Relaxed crystal structures

HfZr3O (P-1), relaxed in r2SCAN:
{"group": "P-1", "cell": {"a": 6.434, "b": 5.708, "c": 6.082, "alpha": 90.45, "beta": 122.1, "gamma": 89.57}, "sites": [["Hf", "2i", 0.6293, 0.3479, 0.248], ["Zr", "2i", 0.127, 0.3303, 0.2401], ["Zr", "2i", 0.3708, 0.8304, 0.2605], ["Zr", "2i", 0.8656, 0.8473, 0.25], ["O", "1a", 0, 0, 0], ["O", "1h", 0.5, 0.5, 0.5]]}

HfZr3O (Pm-3m), relaxed in PBEsol:
{"group": "Pm-3m", "cell": {"a": 4.484}, "sites": [["Hf", "1a", 0, 0, 0], ["Zr", "3c", 0, 0.5, 0.5], ["O", "1b", 0.5, 0.5, 0.5]]}

HfZrMo2 (Fm-3m), relaxed in r2SCAN:
{"group": "Fm-3m", "cell": {"a": 6.647}, "sites": [["Hf", "4a", 0, 0, 0], ["Zr", "4b", 0.5, 0.5, 0.5], ["Mo", "8c", 0.25, 0.25, 0.25]]}

Hf3ZrN (P-1), relaxed in r2SCAN:
{"group": "P-1", "cell": {"a": 6.536, "b": 5.557, "c": 6.12, "alpha": 89.51, "beta": 122.76, "gamma": 90.38}, "sites": [["Zr", "2i", 0.6277, 0.3306, 0.2574], ["Hf", "2i", 0.1392, 0.3225, 0.2536], ["Hf", "2i", 0.3627, 0.8225, 0.2464], ["Hf", "2i", 0.8778, 0.8326, 0.243], ["N", "1a", 0, 0, 0], ["N", "1h", 0.5, 0.5, 0.5]]}

Hf3Zr2N4 (C2/m), relaxed in r2SCAN:
{"group": "C2/m", "cell": {"a": 10.082, "b": 4.621, "c": 7.168, "beta": 135.11}, "sites": [["Hf", "2b", 0, 0.5, 0], ["Hf", "4i", 0.896, 0, 0.5889], ["Zr", "4i", 0.3041, 0, 0.1991], ["N", "4i", 0.197, 0, 0.7917], ["N", "4i", 0.397, 0, 0.5983]]}
